Relaxed structures: P63/mmc AuSn(0001) on P-3m1 Er2O2Se(0001)

3 cells of AuSn(0001) on 4 of Er2O2Se(0001), with [01-10] along [11-20]; the film is strained by +0.4% and +0.4% in the plane and +0.0% along its normal. The learned potential PET-MAD placed the film on the substrate, for up to three pairs of terminations. DFT then relaxed up to 6 Å on each side of the interface, with the rest of the substrate held and the rest of the film rigid, and the same atoms of each slab alone.

The interface (15 Au, 24 Er, 24 O, 12 Se and 15 Sn atoms), relaxed in r2SCAN+rVV10:
90
Lattice="7.5344 0 0 -3.7672 6.5249 0 0 0 48" pbc="T T F"
O 0 2.175 7.218
O 3.767 2.175 7.218
O -1.883 5.437 7.218
O 1.884 5.437 7.218
Er 1.882 1.087 7.802
Er 5.65 1.087 7.802
Er -0.001 4.349 7.802
Er 3.766 4.349 7.802
Se 0 0.002 9.807
Se 3.767 0.002 9.807
Se -1.884 3.264 9.807
Se 1.883 3.264 9.807
Er -0.004 2.174 11.81
Er 3.764 2.174 11.81
Er -1.887 5.436 11.81
Er 1.88 5.436 11.81
O 1.884 1.087 12.402
O 5.651 1.087 12.402
O 0 4.35 12.402
O 3.767 4.35 12.402
O 0 2.175 14.085
O 3.767 2.175 14.085
O -1.884 5.438 14.085
O 1.884 5.438 14.085
Er 1.884 1.087 14.642
Er 5.651 1.087 14.642
Er 0 4.35 14.642
Er 3.767 4.35 14.642
Se 0 0 16.599
Se 3.767 0 16.599
Se -1.884 3.263 16.599
Se 1.884 3.263 16.599
Er 0 2.175 18.556
Er 3.767 2.175 18.556
Er -1.884 5.438 18.556
Er 1.884 5.438 18.556
O 1.884 1.087 19.113
O 5.651 1.087 19.113
O 0 4.35 19.113
O 3.767 4.35 19.113
O 0 2.175 20.797
O 3.767 2.175 20.797
O -1.884 5.438 20.797
O 1.884 5.438 20.797
Er 1.884 1.087 21.352
Er 5.65 1.086 21.354
Er 0.001 4.35 21.354
Er 3.767 4.351 21.354
Se 0.025 0.016 23.328
Se 3.74 0.012 23.327
Se 1.886 3.232 23.328
Se -1.883 3.262 23.302
Er -0.044 2.222 25.289
Er 3.831 2.187 25.287
Er -1.903 5.372 25.289
Er 1.885 5.436 25.253
O 5.679 1.098 25.746
O 3.765 4.317 25.748
O -0.023 4.367 25.748
O 1.883 1.082 26.075
Sn 1.886 1.076 28.303
Sn 5.649 3.242 28.308
Sn 1.881 5.416 28.426
Au 4.353 1.101 29.442
Au 0.619 3.192 29.443
Au -3.088 5.442 29.432
Sn 6.842 1.068 30.887
Sn 3.172 3.322 30.884
Sn -0.574 5.373 30.885
Au 4.38 1.072 32.298
Au 0.642 3.232 32.298
Au -3.126 5.438 32.296
Sn 1.881 1.062 33.695
Sn 5.648 3.237 33.695
Sn 1.881 5.412 33.695
Au 4.393 1.062 35.092
Au 0.625 3.237 35.092
Au 4.393 5.412 35.092
Sn 6.909 1.063 36.529
Sn 3.142 3.238 36.529
Sn -0.625 5.413 36.529
Au 4.399 1.067 37.883
Au 0.632 3.241 37.883
Au 4.399 5.417 37.883
Sn 1.875 1.058 39.521
Sn 5.642 3.233 39.521
Sn 1.875 5.408 39.521
Au 4.383 1.055 40.682
Au 0.616 3.23 40.682
Au 4.383 5.405 40.682

The strained slab of P63/mmc AuSn(0001) alone (15 Au and 15 Sn atoms), relaxed in r2SCAN+rVV10:
30
Lattice="7.5344 0 0 -3.7672 6.5249 0 0 0 25.6" pbc="T T F"
Sn 1.889 1.062 6.574
Sn 5.656 3.237 6.574
Sn 1.889 5.412 6.574
Au 4.401 1.062 7.775
Au 0.634 3.237 7.775
Au 4.401 5.412 7.775
Sn -0.617 1.072 9.174
Sn 3.15 3.247 9.174
Sn -0.617 5.422 9.174
Au 4.404 1.07 10.633
Au 0.637 3.245 10.633
Au 4.404 5.42 10.633
Sn 1.888 1.062 12.027
Sn 5.655 3.237 12.027
Sn 1.888 5.412 12.027
Au 4.399 1.062 13.424
Au 0.632 3.237 13.424
Au 4.399 5.412 13.424
Sn 6.916 1.063 14.862
Sn 3.148 3.239 14.862
Sn -0.619 5.413 14.862
Au 4.405 1.067 16.215
Au 0.638 3.242 16.215
Au 4.405 5.417 16.215
Sn 1.882 1.058 17.854
Sn 5.649 3.233 17.854
Sn 1.881 5.408 17.854
Au 4.39 1.055 19.015
Au 0.623 3.23 19.015
Au 4.39 5.405 19.015

The interface (15 Au, 24 Er, 24 O, 12 Se and 15 Sn atoms), relaxed in r2SCAN+rVV10:
90
Lattice="7.5344 0 0 -3.7672 6.5249 0 0 0 48" pbc="T T F"
O 0 2.175 7.37
O 3.767 2.175 7.37
O -1.883 5.437 7.37
O 1.884 5.437 7.37
Er 1.882 1.087 7.954
Er 5.65 1.087 7.954
Er -0.001 4.349 7.954
Er 3.766 4.349 7.954
Se 0 0.002 9.958
Se 3.767 0.002 9.958
Se -1.884 3.264 9.958
Se 1.883 3.264 9.958
Er -0.004 2.174 11.961
Er 3.764 2.174 11.961
Er -1.887 5.436 11.961
Er 1.88 5.436 11.961
O 1.884 1.087 12.553
O 5.651 1.087 12.553
O 0 4.35 12.553
O 3.767 4.35 12.553
O 0 2.175 14.237
O 3.767 2.175 14.237
O -1.884 5.438 14.237
O 1.884 5.438 14.237
Er 1.884 1.087 14.793
Er 5.651 1.087 14.793
Er 0 4.35 14.793
Er 3.767 4.35 14.793
Se 0 0 16.751
Se 3.767 0 16.751
Se -1.884 3.263 16.751
Se 1.884 3.263 16.751
Er 0 2.175 18.708
Er 3.767 2.175 18.708
Er -1.884 5.438 18.708
Er 1.884 5.438 18.708
O 1.884 1.087 19.265
O 5.651 1.087 19.265
O 0 4.35 19.265
O 3.767 4.35 19.265
O 0 2.175 20.948
O 3.767 2.175 20.948
O -1.884 5.438 20.948
O 1.884 5.438 20.948
Er 1.884 1.089 21.504
Er 5.652 1.086 21.505
Er 0.001 4.348 21.51
Er 3.768 4.348 21.508
Se 3.76 0.015 23.451
Se 1.905 3.243 23.455
Se 5.639 3.247 23.465
Se -3.753 6.522 23.463
Er 0.009 2.186 25.425
Er -1.847 5.401 25.41
Er 1.863 5.449 25.37
Er 3.785 2.144 25.48
O 0.038 4.356 25.835
O 5.652 1.073 25.931
O 3.745 4.337 25.943
O 1.894 1.063 25.96
Au 2.564 0.199 28.074
Au -1.321 2.344 28.107
Au 3.034 4.412 28.091
Sn 0.116 4.48 28.936
Sn 0.007 0.182 29.389
Sn 3.782 2.18 29.57
Au 2.332 4.38 30.728
Au -1.33 6.465 30.822
Au 6.232 2.162 30.886
Sn 1.218 2.197 32.135
Sn 4.92 4.362 32.098
Sn 1.188 6.5 32.154
Au 2.465 0.015 33.604
Au 6.232 2.19 33.604
Au 2.465 4.365 33.604
Sn 7.488 0.015 35.001
Sn 3.721 2.19 35.001
Sn -0.046 4.365 35.001
Au 2.464 0.014 36.403
Au 6.231 2.189 36.403
Au 2.464 4.364 36.403
Sn 4.979 0.013 37.828
Sn 1.211 2.188 37.828
Sn 4.979 4.363 37.828
Au 2.467 0.014 39.274
Au 6.235 2.189 39.274
Au 2.467 4.364 39.274
Sn 7.49 0.012 40.443
Sn 3.723 2.187 40.443
Sn -0.045 4.362 40.443

The strained slab of P63/mmc AuSn(0001) alone (15 Au and 15 Sn atoms), relaxed in r2SCAN+rVV10:
30
Lattice="7.5344 0 0 -3.7672 6.5249 0 0 0 25.92" pbc="T T F"
Au 0.044 4.337 6.52
Sn 1.182 2.318 7.868
Sn -2.27 4.312 7.872
Sn 1.202 6.331 7.879
Au 3.798 2.147 8.613
Au -3.722 6.491 8.625
Au -1.093 2.364 9.668
Au 2.298 4.316 9.665
Au -1.089 6.282 9.667
Sn 1.316 2.15 11.176
Sn -2.468 4.338 11.179
Sn 1.316 6.52 11.17
Au -1.195 2.168 12.518
Au 2.572 4.343 12.518
Au -1.195 6.519 12.518
Sn 3.828 2.168 13.915
Sn 0.061 4.343 13.915
Sn -3.706 6.519 13.915
Au -1.196 2.167 15.318
Au 2.571 4.342 15.318
Au -1.196 6.517 15.318
Sn 1.319 2.167 16.742
Sn -2.449 4.342 16.742
Sn 1.319 6.517 16.742
Au -1.193 2.167 18.188
Au 2.575 4.342 18.188
Au -1.193 6.517 18.188
Sn 3.83 2.166 19.358
Sn 0.063 4.341 19.358
Sn -3.705 6.516 19.358
